Relaxed point defects in TmVO4 (I41/amd)

Each is one defect in a periodic cell, named by the atoms that it adds and removes. Nearby atoms may have rearranged, and its site needn't be the most stable one. Unless it was free, the lattice is the bulk crystal's, which may come from another functional.

O in place of one V atom (O49Tm12V11, charge +3, atomic moments summing to 1.7 μB), loosely relaxed in r2SCAN:
72
Lattice="7.0225 -7.0225 0 3.5113 -3.5113 9.3201 -3.5113 -10.5338 3.1067" pbc="T T T"
V 3.573 -5.256 0.78
Tm -0.001 -1.908 0.848
O -0.01 -4.022 1.216
O 3.445 -10.992 1.875
O 3.476 -6.532 1.918
O 3.594 -3.939 1.873
Tm 3.489 -8.675 2.315
V -0.082 -5.303 2.361
O -1.38 -8.821 2.785
O 1.271 -8.735 2.803
O 5.701 -8.734 2.783
O 1.288 -1.751 2.796
O 3.442 -13.928 2.986
O 5.59 -12.279 3.41
O -1.295 -12.342 3.474
O 1.363 -12.242 3.476
O 1.223 -5.281 3.483
Tm 3.367 -5.194 3.846
V -0.06 -8.772 3.875
V 7.001 -8.761 3.906
Tm 3.487 -11.925 4.109
O 3.518 -9.867 4.286
O 3.514 -7.314 4.411
O 3.535 -16.853 4.58
O 0.008 -10.073 4.991
O 6.964 -10.092 4.976
O -0.105 -7.469 4.997
O 7.036 -7.462 5.032
Tm -0.019 -12.271 5.446
Tm 6.991 -12.284 5.48
V 3.529 -8.627 5.484
O 3.501 -16.035 5.674
O 4.784 -5.231 5.827
O 2.197 -12.281 5.939
O 4.786 -12.3 5.917
O 2.177 -5.232 5.956
O 2.364 -16.101 6.491
O 4.623 -16.037 6.509
O 2.224 -8.76 6.586
O 4.846 -8.749 6.553
Tm 0.081 -8.762 6.897
Tm 7.043 -8.806 7.01
V 3.517 -5.328 6.998
V 3.499 -12.349 7.063
O -0.017 -13.572 7.379
O 7.021 -13.624 7.458
O 7.011 -10.994 7.462
O -0.004 -10.923 7.491
O 3.534 -6.679 8.02
O 3.505 -13.696 8.098
O 3.506 -11.038 8.153
O 3.546 -4.133 8.278
V -0.005 -12.296 8.509
V 7.025 -12.307 8.561
Tm 3.596 -8.844 8.575
Tm 3.456 -15.841 8.679
O 5.728 -15.724 8.891
O 5.765 -8.767 9.007
O 8.412 -8.836 9.018
O 1.317 -8.694 9.049
O 5.719 -19.425 9.625
O 1.307 -12.406 9.61
O 5.71 -12.312 9.662
O 8.337 -12.309 9.667
V 6.988 -15.687 10.011
Tm 3.513 -12.327 10.13
O 3.618 -17.124 10.605
O 3.498 -14.52 10.601
O 3.427 -10.129 10.6
O 7.018 -17.367 10.978
Tm 7.026 -19.615 11.512
V 3.544 -15.817 11.717

O in place of one V atom (O49Tm12V11, charge -1), loosely relaxed in r2SCAN:
72
Lattice="7.0225 -7.0225 0 3.5113 -3.5113 9.3201 -3.5113 -10.5338 3.1067" pbc="T T T"
V 3.51 -5.272 0.777
Tm -0.014 -1.701 0.783
O 0.006 -3.957 1.228
O 3.484 -10.96 1.848
O 3.533 -6.583 1.885
O 3.535 -3.961 1.89
Tm 3.517 -8.787 2.325
V 0.004 -5.262 2.321
O -1.267 -8.793 2.743
O 1.328 -8.768 2.811
O 5.698 -8.789 2.793
O 1.309 -1.756 2.818
O 5.721 -12.261 3.421
O 1.327 -5.275 3.419
O -1.321 -12.319 3.461
O 1.297 -12.253 3.455
Tm 3.508 -12.343 3.882
V -0.009 -8.785 3.881
V 7.008 -8.765 3.897
Tm 3.5 -5.26 3.852
O 3.485 -17.208 4.172
O 3.524 -14.381 4.15
O 3.516 -10.081 4.341
O 3.523 -7.457 4.335
O -0.036 -10.093 4.995
O 6.999 -10.094 4.978
O -0.047 -7.473 4.988
O 6.988 -7.473 5.024
Tm 7.009 -12.291 5.426
V 3.504 -8.776 5.431
Tm -0.007 -12.294 5.473
O 3.504 -15.807 5.747
O 4.806 -5.282 5.805
O 2.188 -12.287 5.913
O 4.823 -12.283 5.906
O 2.178 -5.296 5.864
O 2.17 -8.783 6.511
O 4.807 -8.787 6.547
O 2.404 -15.821 6.59
O 4.606 -15.838 6.596
V 3.506 -12.309 6.998
Tm -0.004 -8.796 6.955
Tm 7.015 -8.787 6.996
V 3.507 -5.293 6.95
O 0.003 -13.613 7.448
O 6.992 -13.617 7.428
O 7.016 -10.991 7.438
O -0.012 -10.979 7.454
O 3.525 -3.973 7.998
O 3.51 -13.608 8.117
O 3.507 -10.981 8.084
O 3.519 -6.602 8.052
V 7 -12.307 8.533
Tm 3.498 -8.78 8.538
Tm 3.502 -15.806 8.64
V -0.01 -12.299 8.574
O 5.711 -15.776 8.903
O 1.314 -8.751 8.958
O 5.684 -8.794 9.028
O 8.276 -8.787 8.955
O 5.674 -19.327 9.615
O 1.322 -12.285 9.627
O 5.694 -12.278 9.641
O 8.315 -12.323 9.621
V 7.011 -15.772 10.05
Tm 3.491 -12.288 10.096
O 3.495 -10.09 10.544
O 3.508 -17.118 10.588
O 3.498 -14.488 10.584
O 6.997 -17.101 11.082
V 3.498 -15.801 11.69
Tm 7.015 -19.306 11.901

O in place of one V atom (O49Tm12V11, charge -3), loosely relaxed in r2SCAN:
72
Lattice="7.0225 -7.0225 0 3.5113 -3.5113 9.3201 -3.5113 -10.5338 3.1067" pbc="T T T"
V 3.571 -5.279 0.812
Tm 0 -1.654 0.83
O 0.04 -3.903 1.236
O 3.552 -10.94 1.927
O 3.404 -6.619 1.865
O 3.541 -3.966 1.922
V 0.031 -5.23 2.324
Tm 3.528 -8.787 2.376
O -1.252 -8.838 2.759
O 1.341 -8.763 2.781
O 5.72 -8.827 2.836
O 1.333 -1.757 2.802
O 1.304 -12.298 3.424
O 5.752 -12.229 3.412
O 5.609 -5.845 3.445
O 1.331 -5.259 3.446
O -1.311 -12.269 3.452
Tm 3.524 -12.378 3.858
V 0.026 -8.789 3.885
V 7.05 -8.803 3.916
Tm 3.517 -5.279 3.909
O 3.703 -14.33 4.079
O 3.104 -17.102 4.4
O 3.54 -10.072 4.377
O 3.443 -7.459 4.367
O 0.075 -10.115 4.957
O 7.05 -10.137 4.982
O 0.051 -7.453 4.954
O 7.052 -7.551 5.068
O 2.393 -16.062 5.169
Tm 0.026 -12.288 5.44
Tm 7.045 -12.314 5.446
V 3.52 -8.771 5.468
O 4.853 -5.232 5.85
O 2.212 -12.258 5.893
O 4.873 -12.231 5.921
O 2.226 -5.209 5.941
O 2.214 -8.804 6.547
O 4.912 -15.884 6.624
O 4.844 -8.76 6.582
V 3.533 -12.276 6.976
Tm -0.147 -8.782 6.971
Tm 7.044 -8.76 7.027
V 3.584 -5.212 7.006
O 7.05 -13.578 7.43
O 0.044 -13.605 7.452
O 0.03 -10.987 7.455
O 7.035 -10.967 7.469
O 3.489 -13.583 8.077
O 3.542 -10.963 8.091
O 3.56 -6.556 8.068
Tm 3.65 -15.838 8.18
O 3.609 -3.933 8.154
Tm 3.527 -8.753 8.539
V 0.025 -12.291 8.569
V 7.038 -12.291 8.552
O 8.306 -8.784 8.928
O 1.364 -8.681 8.97
O 5.705 -15.673 9.056
O 5.73 -8.756 9.068
O 5.702 -19.338 9.606
O 1.354 -12.275 9.634
O 5.714 -12.31 9.634
O 8.347 -12.319 9.657
V 7.065 -15.715 10.066
Tm 3.51 -12.3 10.096
O 3.505 -17.126 10.585
O 3.531 -14.446 10.594
O 3.513 -10.066 10.552
O 7.032 -17.116 10.986
V 3.506 -15.788 11.633
Tm 7.052 -19.172 11.902

O in place of one V atom (O49Tm12V11, charge -5), loosely relaxed in r2SCAN:
72
Lattice="7.0225 -7.0225 0 3.5113 -3.5113 9.3201 -3.5113 -10.5338 3.1067" pbc="T T T"
V 3.454 -5.273 0.792
Tm 0.021 -1.857 0.758
O -0.003 -4.041 1.149
O 3.311 -3.906 1.796
O 3.436 -10.974 1.856
O 3.406 -6.595 1.884
Tm 3.525 -8.799 2.324
V -0.018 -5.294 2.318
O 5.674 -9.083 2.739
O 1.319 -1.976 2.738
O -1.282 -8.751 2.796
O 1.335 -8.778 2.777
Tm 3.487 -15.704 2.852
O 5.691 -12.254 3.403
O 1.278 -5.198 3.413
O 1.289 -12.256 3.497
O -1.319 -12.228 3.452
V 7.004 -8.628 3.767
Tm 3.477 -12.386 3.885
V 0.031 -8.728 3.905
Tm 3.55 -5.196 3.908
O 3.477 -14.33 4.271
O 3.481 -10.065 4.341
O 3.603 -7.444 4.329
O 3.457 -17.362 4.511
O 0.225 -7.344 4.873
O 0.118 -10.058 4.982
O 7.04 -9.983 4.962
O 7 -7.451 5.102
Tm 7.029 -12.162 5.402
V 3.546 -8.757 5.425
Tm -0.014 -12.278 5.453
O 3.424 -17.423 5.95
O 4.851 -12.172 5.892
O 2.18 -5.172 5.939
O 2.177 -12.207 5.958
O 4.835 -5.219 5.978
O 5.172 -15.456 6.348
O 1.878 -15.352 6.48
O 4.841 -8.808 6.543
O 2.243 -8.72 6.53
Tm 7.063 -8.732 6.931
V 3.535 -12.264 6.987
Tm -0.019 -8.742 6.985
V 3.526 -5.193 7.024
O 7.095 -13.54 7.43
O 7.01 -10.934 7.432
Tm 3.557 -15.788 7.521
O -0.117 -13.538 7.465
O -0.052 -10.95 7.454
O 3.602 -13.555 8.097
O 3.538 -10.952 8.095
O 3.514 -6.58 8.067
O 3.54 -3.935 8.203
V 7.029 -12.25 8.525
Tm 3.502 -8.778 8.516
V -0.012 -12.251 8.587
O 5.682 -15.812 8.98
O 5.665 -8.865 8.996
O 8.291 -8.848 9.038
O 1.328 -8.748 9.01
O 1.405 -12.302 9.521
O 5.714 -12.285 9.626
O 8.333 -12.271 9.631
O 5.731 -19.303 9.707
V 6.979 -15.808 10.062
Tm 3.511 -12.353 10.101
O 3.512 -10.151 10.584
O 3.55 -14.436 10.657
O 3.51 -17.221 10.786
O 7.013 -17.164 11.09
V 3.512 -15.79 11.667

O in place of one V atom (O49Tm12V11, charge +2, atomic moments summing to 0.8 μB), loosely relaxed in r2SCAN:
72
Lattice="7.0225 -7.0225 0 3.5113 -3.5113 9.3201 -3.5113 -10.5338 3.1067" pbc="T T T"
V 3.555 -5.258 0.77
Tm 0.013 -1.813 0.89
O 0.005 -3.977 1.229
O 3.461 -10.993 1.882
O 3.486 -6.542 1.902
O 3.587 -3.938 1.855
Tm 3.501 -8.688 2.339
V -0.038 -5.27 2.363
O -1.358 -8.806 2.765
O 5.701 -8.769 2.817
O 1.281 -8.739 2.793
O 1.299 -1.779 2.827
O 3.43 -13.924 3
O 5.634 -12.269 3.425
O -1.29 -12.329 3.471
O 1.369 -12.241 3.453
O 1.279 -5.268 3.465
Tm 3.494 -5.213 3.834
V -0.048 -8.777 3.866
V 7.004 -8.793 3.933
Tm 3.507 -11.945 4.108
O 3.474 -9.887 4.299
O 3.479 -7.333 4.416
O 3.518 -16.851 4.545
O -0.002 -10.087 4.974
O 6.963 -10.13 4.997
O -0.1 -7.47 4.978
O 7.028 -7.532 5.087
Tm -0.017 -12.279 5.446
Tm 7.025 -12.302 5.479
V 3.47 -8.646 5.497
O 3.493 -15.86 5.582
O 4.807 -5.249 5.836
O 2.205 -12.283 5.934
O 4.804 -12.288 5.929
O 2.193 -5.234 5.956
O 2.364 -16.044 6.495
O 4.62 -16.008 6.508
O 2.15 -8.762 6.578
O 4.796 -8.775 6.563
Tm -0.055 -8.781 6.876
Tm 7.019 -8.814 7.008
V 3.531 -5.332 6.997
V 3.505 -12.332 7.064
O 0.004 -13.586 7.386
O 7.026 -13.639 7.462
O 7.024 -11.008 7.475
O -0.009 -10.94 7.503
O 3.527 -6.687 8.008
O 3.512 -13.66 8.115
O 3.5 -11.019 8.153
O 3.554 -4.129 8.268
Tm 3.462 -15.869 8.547
V -0.005 -12.315 8.526
V 7.039 -12.323 8.567
Tm 3.563 -8.823 8.583
O 5.709 -15.724 8.909
O 5.74 -8.775 9.007
O 8.379 -8.827 8.994
O 1.302 -8.707 9.053
O 5.715 -19.447 9.636
O 1.308 -12.401 9.624
O 5.722 -12.315 9.666
O 8.346 -12.314 9.682
V 6.979 -15.698 10.021
Tm 3.514 -12.319 10.126
O 3.604 -17.133 10.602
O 3.501 -14.511 10.586
O 3.455 -10.101 10.596
O 7.014 -17.373 10.977
Tm 7.022 -19.612 11.582
V 3.54 -15.811 11.688

O in place of one V atom (O49Tm12V11, charge -2, atomic moments summing to 0.9 μB), loosely relaxed in r2SCAN:
72
Lattice="7.0225 -7.0225 0 3.5113 -3.5113 9.3201 -3.5113 -10.5338 3.1067" pbc="T T T"
V 3.542 -5.273 0.782
Tm 0.006 -1.697 0.821
O 0.023 -3.914 1.237
O 3.57 -10.945 1.929
O 3.423 -6.604 1.851
O 3.552 -3.965 1.901
V 0.023 -5.239 2.331
Tm 3.514 -8.781 2.365
O -1.285 -8.82 2.767
O 1.322 -8.769 2.791
O 5.715 -8.813 2.82
O 1.327 -1.758 2.788
O -1.308 -12.276 3.438
O 1.314 -12.277 3.425
O 5.741 -12.261 3.427
O 5.694 -5.728 3.376
O 1.331 -5.254 3.445
Tm 3.516 -12.348 3.898
V 0.003 -8.786 3.892
V 7.042 -8.794 3.903
Tm 3.516 -5.274 3.888
O 3.534 -14.41 4.121
O 3.483 -7.458 4.338
O 3.234 -17.05 4.449
O 3.512 -10.081 4.375
O 0.043 -10.107 4.97
O 7.046 -10.127 4.976
O 7.039 -7.534 5.046
O 0.035 -7.449 4.958
O 2.431 -16.054 5.104
Tm 0.019 -12.286 5.431
Tm 7.042 -12.309 5.455
V 3.515 -8.765 5.455
O 4.858 -5.238 5.826
O 2.208 -12.276 5.896
O 4.856 -12.268 5.913
O 2.235 -5.22 5.931
O 2.211 -8.768 6.539
O 4.837 -8.769 6.561
O 4.908 -15.801 6.675
V 3.526 -12.28 6.99
Tm -0.145 -8.778 6.985
Tm 7.035 -8.767 7.001
V 3.59 -5.22 6.99
O 0.032 -13.609 7.445
O 7.067 -13.58 7.448
O 0.03 -10.988 7.454
O 7.02 -10.97 7.457
O 3.477 -13.574 8.099
O 3.534 -10.959 8.09
O 3.567 -6.552 8.066
O 3.594 -3.941 8.15
Tm 3.672 -15.821 8.261
Tm 3.52 -8.755 8.529
V 0.022 -12.293 8.556
V 7.041 -12.283 8.554
O 8.3 -8.822 8.928
O 1.367 -8.709 8.99
O 5.711 -8.746 9.04
O 5.734 -15.751 9.111
O 5.715 -19.318 9.625
O 1.34 -12.275 9.64
O 5.717 -12.314 9.641
O 8.354 -12.284 9.657
V 7.096 -15.746 10.112
Tm 3.511 -12.298 10.104
O 3.526 -17.129 10.58
O 3.533 -14.461 10.571
O 3.525 -10.07 10.561
O 7.115 -17.109 11.123
V 3.517 -15.79 11.631
Tm 7.031 -19.247 11.781

O in place of one V atom (O49Tm12V11, charge -4, atomic moments summing to 0.9 μB), loosely relaxed in r2SCAN:
72
Lattice="7.0225 -7.0225 0 3.5113 -3.5113 9.3201 -3.5113 -10.5338 3.1067" pbc="T T T"
V 3.472 -5.269 0.8
Tm 0.013 -1.859 0.75
O -0.002 -4.021 1.178
O 3.344 -3.914 1.83
O 3.452 -10.95 1.862
O 3.409 -6.595 1.882
Tm 3.503 -8.791 2.335
V -0.017 -5.296 2.326
Tm 3.499 -15.654 2.697
O 5.67 -9.01 2.768
O -1.281 -8.761 2.798
O 1.327 -8.778 2.778
O 1.316 -1.892 2.782
O 5.694 -12.27 3.409
O 1.279 -5.222 3.427
O 1.282 -12.266 3.479
O -1.329 -12.231 3.47
V 6.996 -8.704 3.826
Tm 3.474 -12.409 3.875
V 0.027 -8.745 3.907
Tm 3.53 -5.223 3.917
O 3.473 -14.362 4.206
O 3.571 -7.452 4.333
O 3.492 -10.074 4.351
O 3.454 -17.3 4.452
O 0.213 -7.374 4.901
O 0.111 -10.073 4.983
O 7.027 -10.029 4.958
O 7.015 -7.464 5.059
Tm 0.002 -12.277 5.448
Tm 7.025 -12.23 5.423
V 3.55 -8.765 5.432
O 3.415 -17.292 5.833
O 2.182 -12.231 5.94
O 4.848 -12.198 5.899
O 2.184 -5.178 5.936
O 4.835 -5.201 5.974
O 5.16 -15.489 6.382
O 1.926 -15.559 6.465
O 4.856 -8.797 6.544
O 2.252 -8.733 6.538
V 3.528 -12.264 6.985
Tm -0.003 -8.744 6.985
Tm 7.053 -8.731 6.974
V 3.527 -5.19 7.025
O 7.091 -13.539 7.437
O 7.009 -10.936 7.432
O -0.048 -13.555 7.462
O -0.034 -10.954 7.46
Tm 3.607 -15.767 7.628
O 3.553 -13.555 8.104
O 3.524 -10.95 8.088
O 3.521 -6.571 8.079
O 3.533 -3.928 8.199
V 7.03 -12.245 8.534
Tm 3.507 -8.772 8.522
V -0.004 -12.257 8.584
O 5.677 -15.776 8.98
O 5.676 -8.843 9.01
O 8.294 -8.844 9.025
O 1.331 -8.72 8.997
O 1.369 -12.272 9.586
O 5.708 -12.278 9.624
O 8.334 -12.258 9.644
O 5.712 -19.308 9.675
V 6.984 -15.765 10.051
Tm 3.504 -12.344 10.107
O 3.509 -10.139 10.575
O 3.537 -14.435 10.657
O 3.493 -17.205 10.753
O 7.006 -17.131 11.057
V 3.497 -15.79 11.664

Tm in place of one O atom (O47Tm13V12, charge +1, atomic moments summing to 1.9 μB), loosely relaxed in r2SCAN:
72
Lattice="7.0225 -7.0225 0 3.5113 -3.5113 9.3201 -3.5113 -10.5338 3.1067" pbc="T T T"
V 3.271 -5.099 0.786
Tm 0.234 -2.148 0.752
Tm 5.457 -6.801 1.222
O 0.052 -4.169 1.199
O 3.446 -6.624 1.822
O 3.591 -10.929 1.891
O 3.393 -3.901 2.006
Tm 3.338 -8.83 2.377
V 0.022 -5.446 2.355
O 5.767 -8.553 2.647
O -1.367 -8.892 2.774
O 1.236 -8.843 2.779
O 1.342 -1.813 2.803
O 1.392 -12.281 3.434
O 5.732 -12.349 3.424
O -1.203 -12.359 3.468
O 1.329 -5.389 3.456
Tm 3.57 -12.257 3.857
V -0.073 -8.809 3.884
V 7.028 -8.743 3.867
Tm 3.493 -5.232 3.986
O 3.607 -14.449 4.119
O 3.517 -10.069 4.311
O 3.472 -7.447 4.303
O 6.936 -10.086 4.912
O -0.032 -10.099 4.993
O -0.068 -7.476 4.963
O 7.075 -7.476 4.995
Tm 7.08 -12.297 5.443
V 3.5 -8.75 5.407
Tm 0.061 -12.267 5.468
V 3.577 -15.357 5.582
O 2.241 -12.305 5.866
O 4.867 -12.309 5.9
O 4.82 -5.173 5.912
O 2.202 -5.065 5.946
O 2.104 -15.954 6.29
O 2.194 -8.778 6.511
O 4.835 -8.748 6.452
O 4.846 -15.833 6.61
V 3.54 -12.324 6.982
Tm 0 -8.766 6.976
Tm 7.011 -8.813 6.986
V 3.518 -5.065 7.115
O 7.069 -13.6 7.432
O -0.01 -10.943 7.436
O 0.05 -13.557 7.458
O 6.992 -10.99 7.464
O 3.474 -13.647 8.085
O 3.52 -11.009 8.069
O 3.606 -6.55 8.106
V -0.014 -12.252 8.53
V 6.997 -12.314 8.541
Tm 3.486 -8.788 8.452
Tm 3.495 -15.836 8.61
O 3.367 -3.897 8.64
O 5.643 -8.775 8.83
O 1.32 -8.732 8.941
O 5.703 -15.691 9.004
O 8.35 -8.822 9.124
O 5.701 -19.342 9.646
O 5.678 -12.37 9.627
O 1.299 -12.267 9.633
O 8.319 -12.265 9.677
V 7.043 -15.701 10.048
Tm 3.484 -12.379 10.07
O 3.607 -17.161 10.574
O 3.539 -14.543 10.561
O 3.496 -10.257 10.592
O 7.014 -17.035 11.089
Tm 7.055 -19.148 11.529
V 3.603 -15.843 11.663

Tm in place of one O atom (O47Tm13V12, charge +3), loosely relaxed in r2SCAN:
72
Lattice="7.0225 -7.0225 0 3.5113 -3.5113 9.3201 -3.5113 -10.5338 3.1067" pbc="T T T"
V 3.312 -5.143 0.766
Tm 0.221 -2.199 0.772
O 0.036 -4.199 1.159
Tm 5.538 -6.81 1.369
O 3.436 -6.589 1.752
O 3.609 -10.942 1.892
O 3.302 -3.913 1.916
Tm 3.331 -8.88 2.376
V 0.034 -5.451 2.357
O -1.346 -8.898 2.746
O 5.762 -8.57 2.664
O 1.247 -8.84 2.786
O 1.327 -1.84 2.781
O 5.74 -12.355 3.413
O -1.238 -12.34 3.45
O 1.373 -12.309 3.451
O 1.333 -5.365 3.483
Tm 3.564 -12.246 3.847
V -0.069 -8.807 3.881
V 7.039 -8.757 3.872
Tm 3.474 -5.207 4.004
O 3.643 -14.448 4.094
O 3.515 -10.059 4.324
O 3.509 -7.426 4.285
O 6.937 -10.088 4.925
O -0.043 -10.094 4.996
O -0.066 -7.474 4.96
O 7.084 -7.474 4.977
Tm 7.026 -12.313 5.448
V 3.504 -8.729 5.407
Tm 0.051 -12.245 5.458
V 3.547 -15.259 5.605
O 2.23 -12.352 5.868
O 4.85 -12.321 5.887
O 2.214 -5.104 6.037
O 4.807 -5.09 6.012
O 2.035 -15.923 6.243
O 2.194 -8.765 6.5
O 4.822 -8.753 6.486
O 4.817 -15.799 6.588
Tm 6.997 -8.801 6.936
V 3.528 -12.35 6.979
Tm -0.009 -8.758 6.964
V 3.508 -5.085 7.143
O 0.011 -13.564 7.428
O 7.092 -13.574 7.437
O -0.035 -10.948 7.44
O 6.987 -10.955 7.486
O 3.543 -6.546 8.034
O 3.464 -13.686 8.069
O 3.521 -11.044 8.08
V -0.032 -12.26 8.524
V 7.033 -12.289 8.548
Tm 3.459 -8.874 8.453
O 3.426 -3.915 8.541
Tm 3.557 -15.838 8.644
O 1.324 -8.743 8.93
O 5.649 -8.686 8.882
O 5.72 -15.69 8.978
O 8.341 -8.809 9.222
O 5.712 -12.369 9.631
O 1.299 -12.272 9.603
O 5.702 -19.348 9.674
O 8.367 -12.205 9.688
V 7.052 -15.706 10.037
Tm 3.496 -12.395 10.069
O 3.601 -17.17 10.574
O 3.578 -14.555 10.567
O 3.536 -10.264 10.597
O 7.006 -17.036 11.076
Tm 7.111 -19.127 11.516
V 3.593 -15.851 11.672

Tm in place of one O atom (O47Tm13V12, charge +5), loosely relaxed in r2SCAN:
72
Lattice="7.0225 -7.0225 0 3.5113 -3.5113 9.3201 -3.5113 -10.5338 3.1067" pbc="T T T"
V 3.326 -5.141 0.75
Tm 0.18 -2.206 0.786
O -0.046 -4.194 1.165
Tm 5.646 -6.682 1.291
O 3.591 -10.922 1.831
O 3.561 -6.53 1.818
O 3.355 -3.887 1.862
Tm 3.392 -8.822 2.375
V 0.02 -5.436 2.366
O 5.793 -8.454 2.633
O -1.339 -8.812 2.771
O 1.269 -8.811 2.822
O 1.315 -1.874 2.788
O 5.715 -12.433 3.413
O -1.278 -12.276 3.45
O 1.341 -12.27 3.456
O 1.325 -5.331 3.49
Tm 3.539 -12.207 3.78
V -0.056 -8.768 3.915
V 7.027 -8.761 3.871
Tm 3.45 -5.234 4.013
O 3.45 -14.819 4.29
O 3.598 -10.061 4.295
O 3.505 -7.428 4.334
O 6.873 -10.107 4.887
O -0.052 -10.073 4.997
O -0.042 -7.463 5.023
O 7.135 -7.511 5.02
Tm 0.004 -12.223 5.434
V 3.528 -8.756 5.42
Tm 7.05 -12.305 5.457
O 4.795 -12.464 5.8
O 2.231 -12.179 5.818
V 3.526 -14.959 5.994
O 2.214 -5.055 6.042
O 4.793 -5.085 6.029
O 2.192 -16.003 6.344
O 4.793 -15.916 6.432
O 2.22 -8.852 6.527
O 4.834 -8.76 6.509
V 3.513 -12.27 6.906
Tm 7.019 -8.828 6.95
Tm 0.045 -8.773 6.969
V 3.496 -5.049 7.161
O 0.104 -13.583 7.363
O -0.04 -10.966 7.417
O 6.911 -10.984 7.443
O 7.116 -13.585 7.484
O 3.388 -13.923 7.578
O 3.5 -6.515 8.034
O 3.602 -11.114 8.129
V 0.018 -12.294 8.471
Tm 3.449 -8.881 8.481
V 7.031 -12.273 8.558
O 3.44 -3.861 8.588
Tm 3.502 -15.965 8.747
O 5.689 -15.708 8.926
O 5.622 -8.71 8.92
O 1.29 -8.825 8.963
O 8.308 -8.817 9.128
O 5.753 -19.392 9.622
O 5.712 -12.372 9.644
O 1.364 -12.273 9.554
O 8.366 -12.085 9.694
V 6.999 -15.729 10.032
Tm 3.54 -12.351 10.19
O 3.555 -14.552 10.509
O 3.56 -17.173 10.638
O 3.571 -10.233 10.584
O 6.939 -17.006 11.184
Tm 7.147 -19.117 11.404
V 3.557 -15.809 11.688

Tm in place of one O atom (O47Tm13V12, charge +2, atomic moments summing to 0.9 μB), loosely relaxed in r2SCAN:
72
Lattice="7.0225 -7.0225 0 3.5113 -3.5113 9.3201 -3.5113 -10.5338 3.1067" pbc="T T T"
V 3.282 -5.096 0.771
Tm 0.207 -2.162 0.771
O 0.055 -4.172 1.165
Tm 5.45 -6.766 1.305
O 3.606 -10.918 1.886
O 3.433 -6.597 1.85
O 3.373 -3.891 1.985
V 0.03 -5.432 2.35
Tm 3.327 -8.827 2.385
O 5.765 -8.555 2.65
O -1.366 -8.89 2.758
O 1.234 -8.835 2.785
O 1.324 -1.83 2.785
O 1.372 -12.293 3.45
O 5.731 -12.342 3.405
O -1.241 -12.351 3.451
O 1.315 -5.361 3.486
Tm 3.556 -12.248 3.849
V -0.081 -8.807 3.882
V 7.029 -8.747 3.871
Tm 3.48 -5.222 3.936
O 3.635 -14.444 4.111
O 3.51 -10.062 4.312
O 3.493 -7.428 4.324
O 6.929 -10.087 4.915
O -0.044 -10.1 4.991
O -0.071 -7.476 4.966
O 7.083 -7.475 4.991
Tm 7.03 -12.309 5.442
V 3.5 -8.747 5.413
Tm 0.048 -12.267 5.467
V 3.572 -15.312 5.595
O 2.232 -12.337 5.875
O 4.852 -12.318 5.887
O 2.216 -5.125 6.016
O 4.82 -5.114 5.991
O 2.083 -15.934 6.283
O 2.197 -8.786 6.518
O 4.832 -8.763 6.464
O 4.841 -15.81 6.609
V 3.531 -12.354 6.982
Tm 0.003 -8.769 6.972
Tm 7.009 -8.808 6.988
V 3.518 -5.112 7.114
O 7.088 -13.591 7.439
O -0.022 -10.952 7.433
O 0.021 -13.576 7.463
O 6.988 -10.989 7.455
O 3.546 -6.559 8.035
O 3.474 -13.671 8.095
O 3.517 -11.043 8.075
V -0.02 -12.259 8.529
V 7.025 -12.298 8.541
Tm 3.495 -8.868 8.459
O 3.449 -3.935 8.488
Tm 3.554 -15.838 8.63
O 5.642 -8.777 8.828
O 1.334 -8.74 8.946
O 5.724 -15.685 8.988
O 8.371 -8.837 9.14
O 5.708 -12.361 9.629
O 1.3 -12.262 9.621
O 5.699 -19.341 9.65
O 8.368 -12.206 9.668
V 7.057 -15.694 10.046
Tm 3.491 -12.385 10.074
O 3.6 -17.158 10.572
O 3.565 -14.546 10.571
O 3.519 -10.248 10.591
O 7.001 -17.022 11.09
Tm 7.058 -19.123 11.523
V 3.589 -15.847 11.673

Tm in place of one O atom (O47Tm13V12, charge +4, atomic moments summing to 0.9 μB), loosely relaxed in r2SCAN:
72
Lattice="7.0225 -7.0225 0 3.5113 -3.5113 9.3201 -3.5113 -10.5338 3.1067" pbc="T T T"
V 3.317 -5.171 0.741
Tm 0.112 -2.139 0.746
O -0.048 -4.148 1.171
Tm 5.706 -6.475 1.57
O 3.609 -10.927 1.83
O 3.4 -3.873 1.802
O 3.552 -6.495 1.896
V 0.009 -5.413 2.346
Tm 3.411 -8.81 2.351
O -1.31 -8.787 2.718
O 5.788 -8.432 2.653
O 1.29 -8.855 2.798
O 1.307 -1.87 2.758
O 5.712 -12.393 3.418
O -1.302 -12.291 3.432
O 1.325 -12.233 3.429
O 1.318 -5.31 3.452
Tm 3.52 -12.194 3.773
V -0.044 -8.776 3.878
V 7.039 -8.771 3.866
Tm 3.477 -5.219 4.006
O 3.425 -15.208 4.264
O 3.619 -10.08 4.3
O 3.494 -7.438 4.326
O 6.873 -10.112 4.89
O -0.093 -10.069 4.981
O 0.024 -7.469 4.988
O 7.164 -7.507 4.991
Tm 7.025 -12.328 5.44
Tm -0.007 -12.226 5.41
V 3.534 -8.757 5.413
O 4.728 -12.779 5.762
O 2.22 -12.343 5.819
V 3.634 -14.772 5.992
O 4.778 -5.161 6.004
O 2.185 -5.088 5.991
O 2.199 -15.852 6.495
O 2.228 -8.858 6.517
O 4.846 -8.726 6.486
O 4.873 -15.668 6.625
V 3.503 -12.318 6.944
Tm 0.056 -8.762 6.979
Tm 7.024 -8.825 6.951
V 3.476 -5.122 7.114
O 0.043 -13.569 7.362
O -0.038 -10.957 7.391
O 6.872 -10.999 7.399
O 7.157 -13.585 7.509
O 3.346 -13.77 7.866
O 3.451 -6.565 8.042
O 3.642 -11.06 8.062
O 3.498 -3.917 8.435
V -0.001 -12.275 8.464
Tm 3.447 -8.856 8.485
V 7.063 -12.247 8.558
Tm 3.473 -15.925 8.677
O 5.614 -8.74 8.905
O 5.689 -15.759 9.019
O 1.293 -8.859 8.965
O 8.278 -8.89 9.123
O 1.35 -12.247 9.528
O 5.737 -19.362 9.62
O 5.741 -12.346 9.643
O 8.383 -11.997 9.691
V 7.02 -15.771 10.067
Tm 3.538 -12.361 10.121
O 3.507 -14.548 10.508
O 3.544 -17.178 10.611
O 3.564 -10.219 10.563
O 6.968 -17.036 11.244
Tm 7.129 -19.183 11.426
V 3.53 -15.817 11.66
